Relaxed point defects in SiAlSe4Y2 (P-3m1)

Each is one defect in a periodic cell, named by the atoms that it adds and removes. Nearby atoms may have rearranged, and its site needn't be the most stable one. Unless it was free, the lattice is the bulk crystal's, which may come from another functional.

One Se vacancy (Al14Se55Si14Y28), relaxed in HSE06:
111
Lattice="-10.0245 -3.4726 0 8.0196 -6.9452 0 0 0 32.6816" pbc="T T T"
Si -2.005 -8.103 0.394
Si 2.005 -8.103 0.394
Si -8.02 -4.63 0.394
Si -4.01 -4.63 0.394
Si 0 -4.63 0.394
Si 4.01 -4.63 0.394
Si -2.005 -1.157 0.394
Al -2.005 -8.103 2.825
Al 2.005 -8.103 2.825
Al -8.02 -4.63 2.825
Al -4.01 -4.63 2.826
Al 0 -4.63 2.826
Al 4.01 -4.63 2.825
Al -2.005 -1.158 2.826
Se -4.01 -6.945 3.82
Se 0 -6.945 3.82
Se 4.01 -6.945 3.82
Se -6.015 -3.473 3.82
Se -2.005 -3.473 3.82
Se 2.005 -3.472 3.82
Se 0 0 3.82
Se -4 -4.631 7.746
Se -0.005 -4.621 7.746
Se -2.011 -1.166 7.746
Se -2.002 -8.113 7.767
Se 1.995 -8.1 7.767
Se -8.012 -4.623 7.767
Se 4.01 -4.63 7.753
Y 0 -9.26 9.206
Y -6.002 -5.789 9.182
Y -2 -5.789 9.18
Y 1.999 -5.776 9.182
Y 6.007 -5.798 9.182
Y -4.014 -2.319 9.18
Y -0.001 -2.31 9.18
Se -3.992 -6.973 11.107
Se 0.004 -6.899 11.067
Se 3.977 -6.946 11.107
Se -5.977 -3.499 11.067
Se -2.005 -3.473 11.109
Se 2.021 -3.443 11.107
Se -0.042 -0.02 11.067
Y -1.933 -8.141 12.917
Y 1.935 -8.146 12.917
Y -8.022 -4.548 12.917
Y -3.992 -4.662 13
Y 0.019 -4.598 13
Y 4.01 -4.63 13.033
Y -2.042 -1.157 13
Se -1.956 -5.851 14.403
Se 1.984 -5.858 14.41
Se 6.086 -5.77 14.41
Se -6.066 -5.734 14.41
Se -4.09 -2.326 14.403
Se 0.031 -2.24 14.403
Se -2.003 -8.104 18.311
Se 2.003 -8.104 18.311
Se -8.019 -4.628 18.311
Se -4.01 -4.63 18.311
Se 0 -4.63 18.311
Se 4.01 -4.63 18.311
Se -2.005 -1.158 18.311
Y 0 -9.26 19.743
Y -6.014 -5.788 19.737
Y -2.004 -5.787 19.737
Y 2.005 -5.787 19.737
Y 6.014 -5.788 19.737
Y -4.01 -2.316 19.737
Y -0.001 -2.315 19.737
Se -4.009 -6.945 21.642
Se 0 -6.945 21.643
Se 4.009 -6.946 21.642
Se -6.014 -3.473 21.643
Se -2.005 -3.473 21.642
Se 2.005 -3.472 21.642
Se 0 0 21.643
Y 4.01 -4.63 23.549
Y -2.005 -8.103 23.55
Y 2.005 -8.103 23.55
Y -8.02 -4.63 23.55
Y -4.009 -4.63 23.55
Y 0 -4.63 23.55
Y -2.005 -1.158 23.55
Se 0 -9.26 24.975
Se -6.014 -5.788 24.975
Se -2.005 -5.788 24.975
Se 2.005 -5.787 24.975
Se 6.014 -5.788 24.975
Se -4.01 -2.315 24.975
Se 0 -2.315 24.975
Se -4.01 -6.945 28.929
Se 0 -6.945 28.929
Se 4.01 -6.945 28.929
Se -6.015 -3.473 28.929
Se -2.005 -3.473 28.929
Se 2.005 -3.473 28.929
Se 0 0 28.929
Al 0 -9.26 29.925
Al -6.015 -5.788 29.925
Al -2.005 -5.788 29.925
Al 2.005 -5.788 29.925
Al 6.015 -5.788 29.925
Al -4.01 -2.315 29.925
Al 0 -2.315 29.925
Si 0 -9.26 32.356
Si -6.015 -5.788 32.356
Si -2.005 -5.788 32.356
Si 2.005 -5.788 32.356
Si 6.015 -5.788 32.356
Si -4.01 -2.315 32.356
Si 0 -2.315 32.356
